Relaxed structures: C2/m BaBiO3(001) on Fd-3m ZnGa2O4(111)

2 cells of BaBiO3(001) on 2 of ZnGa2O4(111), with [010] along [1-10]; the film is strained by −4.0% and −4.0% in the plane and +4.2% along its normal. The learned potential PET-MAD placed the film on the substrate, for up to three pairs of terminations. DFT then relaxed up to 6 Å on each side of the interface, with the rest of the substrate held and the rest of the film rigid, and the same atoms of each slab alone.

The interface (20 Ba, 20 Bi, 32 Ga, 124 O and 16 Zn atoms), relaxed in r2SCAN+rVV10:
212
Lattice="-2.9424 5.0964 0 -8.8272 -5.0964 0 0 0 60.48" pbc="T T F"
Ga -5.886 3.393 7.722
Zn -5.973 -3.449 8.422
Zn -2.861 1.744 8.456
O -2.982 -0.127 8.566
O -7.248 2.604 8.583
O -4.54 2.577 8.574
O -7.443 -2.467 8.741
O -8.798 -0.116 8.742
O -10.18 -2.481 8.784
O -5.845 0.022 8.89
O -0.044 -0.025 8.874
Ga -8.789 -3.37 9.733
Ga -7.383 -0.867 9.714
Ga -10.254 -0.83 9.731
Ga -4.491 -0.826 9.918
Ga -5.906 1.618 9.918
Ga -4.317 4.302 9.946
O -2.935 -1.694 10.765
O -8.808 -1.688 10.871
O -7.503 -4.332 11.01
O -5.855 -1.556 11.047
O -7.217 0.804 11.049
O -4.504 0.796 11.025
O -1.366 0.766 11.05
O -2.961 3.531 11.051
Zn -5.932 -3.425 11.676
Zn -2.898 1.725 11.712
Ga -8.792 -5.076 12.253
Ga -5.921 -0.02 12.279
Zn -8.835 -1.703 12.8
Zn -2.934 -1.694 12.858
O -8.827 -3.553 13.529
O -10.433 -0.772 13.529
O -7.222 -0.772 13.529
O -4.548 -0.772 13.529
O -1.337 -0.772 13.529
O -5.885 1.544 13.529
O -5.885 -3.398 13.638
O -2.942 1.699 13.638
Ga -7.356 -4.247 14.675
Ga -5.885 -1.699 14.675
Ga -7.356 0.849 14.675
Ga -4.414 0.849 14.675
Ga -1.471 0.849 14.675
Ga -2.942 3.398 14.675
O -5.885 0 15.712
O 0 0 15.712
O -7.222 -2.626 15.822
O -4.548 -2.626 15.822
O -8.827 0.155 15.822
O -2.942 0.155 15.822
O -4.279 2.471 15.822
O -1.606 2.471 15.822
Zn -8.827 -1.699 16.477
Zn -2.942 -1.699 16.477
Ga -5.885 -3.398 17.078
Ga -2.942 1.699 17.078
Zn -5.885 0 17.678
Zn 0 0 17.678
O -7.222 -4.169 18.334
O -5.885 -1.854 18.334
O -7.49 0.927 18.334
O -4.279 0.927 18.334
O -1.605 0.927 18.334
O -2.942 3.243 18.334
O -8.827 -1.699 18.443
O -2.942 -1.699 18.443
Ga -7.356 -2.548 19.48
Ga -4.414 -2.548 19.48
Ga -8.827 0 19.48
Ga -2.942 0 19.48
Ga -4.414 2.548 19.48
Ga -1.471 2.548 19.48
O -5.885 -3.398 20.517
O -2.942 1.699 20.517
O -8.827 -3.243 20.626
O -10.164 -0.927 20.626
O -7.49 -0.927 20.626
O -4.279 -0.927 20.626
O -1.605 -0.927 20.626
O -5.885 1.854 20.626
Zn -5.886 -0.001 21.304
Zn -0.003 -0.002 21.263
Ga -8.809 -1.688 21.856
Ga -2.949 -1.703 21.885
Zn -5.896 -3.404 22.47
Zn -2.964 1.686 22.469
O -10.172 -2.475 23.087
O -7.483 -2.446 23.112
O -8.803 -0.16 23.111
O -2.963 -0.161 23.147
O -4.565 2.61 23.146
O -4.301 -2.484 23.176
O -0.029 -0.016 23.231
O -5.884 0 23.291
Ga -8.844 -3.377 24.211
Ga -10.29 -0.874 24.21
Ga -7.368 -0.856 24.316
Ga -4.408 -0.861 24.312
Ga -5.892 1.709 24.312
Ga -4.426 4.239 24.295
O -7.37 -4.254 25.187
O -8.843 -1.707 25.311
O -2.941 -1.698 25.344
O -1.353 0.795 25.396
O -2.93 3.522 25.39
O -5.899 -1.484 25.524
O -7.176 0.73 25.524
O -4.554 0.767 25.479
Zn -5.796 -3.347 25.931
Zn -2.923 1.708 26.052
Ga -5.719 0.092 26.82
Bi -11.464 0.172 26.948
O -9.525 1.294 27.716
O -3.565 1.346 27.876
Ba -8.297 -1.394 28.027
Ba -5.474 3.623 28.033
O -5.209 -1.178 28.214
O -6.563 1.164 28.214
O -9.46 -3.716 28.594
O -10.9 -1.242 28.611
Bi -8.305 1.996 29.269
Bi -2.402 2.003 29.465
O -6.998 -2.353 30.363
O -8.48 0.202 30.353
O -2.634 0.163 30.42
Ba -5.402 0.27 30.535
O -4.098 2.697 30.464
Ba -11.233 0.308 30.731
O -7.056 2.711 30.778
O -10.087 -2.452 31.138
Bi -8.309 -1.4 31.96
Bi -5.37 3.692 31.976
O -6.555 -0.391 32.971
O -3.613 4.706 32.971
Ba -5.368 -3.095 33.351
Ba -2.426 2.002 33.351
O -8.123 -2.988 33.609
O -9.62 -0.434 33.584
O -3.735 -0.434 33.584
O -5.181 2.109 33.609
Bi -8.347 -4.816 34.616
Bi -5.405 0.28 34.616
O -5.619 -1.548 35.625
O -7.078 0.989 35.644
O -1.193 0.989 35.644
O -2.676 3.549 35.625
Ba -8.383 -1.44 35.881
Ba -2.498 -1.44 35.881
O -7.201 -4.138 36.263
O -4.259 0.958 36.263
Bi -5.425 -3.129 37.248
Bi -2.483 1.968 37.248
O -9.538 -2.113 38.234
O -6.595 2.984 38.234
Ba -8.351 -4.817 38.614
Ba -5.408 0.28 38.614
O -6.717 -2.156 38.847
O -3.775 2.94 38.847
O -8.164 0.386 38.871
O -2.279 0.387 38.871
Bi -8.387 -1.442 39.879
Bi -2.502 -1.442 39.879
O -8.601 -3.27 40.888
O -10.061 -0.733 40.906
O -4.176 -0.733 40.906
O -5.659 1.827 40.888
Ba -5.481 -3.162 41.144
Ba -2.538 1.934 41.144
O -7.242 -0.764 41.525
O -1.357 -0.764 41.525
Bi -8.408 -4.851 42.51
Bi -5.465 0.246 42.51
O -9.578 1.262 43.496
O -3.693 1.262 43.496
Ba -8.391 -1.442 43.877
Ba -2.506 -1.442 43.877
O -5.261 -1.336 44.134
O -6.758 1.218 44.109
O -0.873 1.218 44.109
O -2.319 3.761 44.134
Bi -5.485 -3.164 45.141
Bi -2.543 1.933 45.141
O -7.159 -2.455 46.169
O -8.642 0.105 46.151
O -2.757 0.105 46.151
O -4.216 2.641 46.169
Ba -8.463 -4.884 46.407
Ba -5.521 0.212 46.407
O -10.224 -2.486 46.788
O -4.34 -2.486 46.788
Bi -8.462 -1.484 47.776
Bi -2.564 -1.474 47.817
O -0.79 -0.44 48.697
O -6.652 -0.432 48.821
Ba -5.474 -3.156 49.053
Ba -2.625 1.897 49.186
O -8.189 -3.056 49.387
O -9.698 -0.463 49.377
O -3.852 -0.557 49.464
O -5.374 2.063 49.492
Bi -8.475 -4.883 50.352
Bi -5.556 0.198 50.482
O -1.287 0.983 51.283
O -2.747 3.508 51.286
O -6.01 -1.767 51.355
O -7.487 0.758 51.366
Ba -8.925 -1.747 51.671
Ba -2.389 -1.359 51.703
O -4.476 0.804 52.043
O -7.299 -4.207 52.228
Bi -5.592 -3.224 52.744

The strained slab of C2/m BaBiO3(001) alone (20 Ba, 20 Bi and 60 O atoms), relaxed in r2SCAN+rVV10:
100
Lattice="-2.9424 5.0964 0 -8.8272 -5.0964 0 0 0 40.32" pbc="T T F"
Bi -11.159 0.317 7.31
O -9.469 1.325 7.814
O -3.498 1.494 8
Ba -7.847 -1.156 8.393
Ba -5.521 3.543 8.381
O -9.287 -3.672 8.663
O -10.72 -1.11 8.715
O -5.187 -1.3 8.764
O -6.649 1.211 8.768
Bi -2.381 2.012 9.564
Bi -8.28 1.997 9.693
O -2.558 0.142 10.53
O -4.061 2.758 10.626
O -7.054 -2.416 10.687
O -8.568 0.174 10.676
Ba -5.311 0.307 10.871
Ba -11.281 0.28 11.004
O -10.087 -2.47 11.221
O -7.126 2.65 11.34
Bi -5.371 3.688 12.237
Bi -8.304 -1.398 12.27
O -6.547 -0.384 13.254
O -3.605 4.712 13.254
Ba -5.36 -3.088 13.634
Ba -2.418 2.008 13.634
O -8.116 -2.981 13.891
O -9.612 -0.427 13.867
O -3.727 -0.428 13.867
O -5.173 2.115 13.891
Bi -8.339 -4.809 14.898
Bi -5.397 0.287 14.898
O -5.611 -1.541 15.908
O -7.07 0.995 15.926
O -1.185 0.995 15.926
O -2.668 3.555 15.908
Ba -8.375 -1.433 16.164
Ba -2.49 -1.433 16.164
O -7.194 -4.131 16.545
O -4.251 0.965 16.545
Bi -5.417 -3.122 17.53
Bi -2.475 1.974 17.53
O -9.53 -2.106 18.516
O -6.587 2.99 18.516
Ba -8.343 -4.81 18.896
Ba -5.4 0.286 18.896
O -6.709 -2.15 19.129
O -3.767 2.947 19.129
O -8.156 0.393 19.154
O -2.271 0.393 19.154
Bi -8.379 -1.435 20.161
Bi -2.494 -1.435 20.161
O -8.593 -3.263 21.17
O -10.053 -0.727 21.189
O -4.168 -0.727 21.189
O -5.651 1.833 21.17
Ba -5.473 -3.155 21.426
Ba -2.531 1.941 21.426
O -7.234 -0.757 21.808
O -1.349 -0.757 21.808
Bi -8.4 -4.844 22.793
Bi -5.457 0.252 22.793
O -9.57 1.268 23.779
O -3.685 1.268 23.779
Ba -8.383 -1.436 24.159
Ba -2.498 -1.436 24.159
O -5.253 -1.329 24.416
O -6.75 1.225 24.392
O -0.865 1.225 24.392
O -2.311 3.767 24.416
Bi -5.477 -3.157 25.424
Bi -2.535 1.94 25.424
O -8.634 0.111 26.433
O -2.749 0.111 26.433
O -7.151 -2.449 26.451
O -4.208 2.648 26.451
Ba -8.456 -4.877 26.689
Ba -5.513 0.219 26.689
O -10.216 -2.479 27.07
O -4.332 -2.479 27.07
Bi -8.454 -1.477 28.058
Bi -2.556 -1.467 28.1
O -0.782 -0.433 28.979
O -6.645 -0.425 29.104
Ba -5.466 -3.149 29.335
Ba -2.617 1.903 29.468
O -8.181 -3.049 29.669
O -3.844 -0.551 29.746
O -9.69 -0.456 29.659
O -5.366 2.07 29.774
Bi -8.467 -4.876 30.634
Bi -5.548 0.204 30.764
O -6.002 -1.761 31.638
O -7.479 0.765 31.649
O -1.279 0.989 31.565
O -2.739 3.515 31.568
Ba -8.917 -1.74 31.953
Ba -2.381 -1.352 31.985
O -4.468 0.811 32.325
O -7.291 -4.201 32.511
Bi -5.584 -3.217 33.027
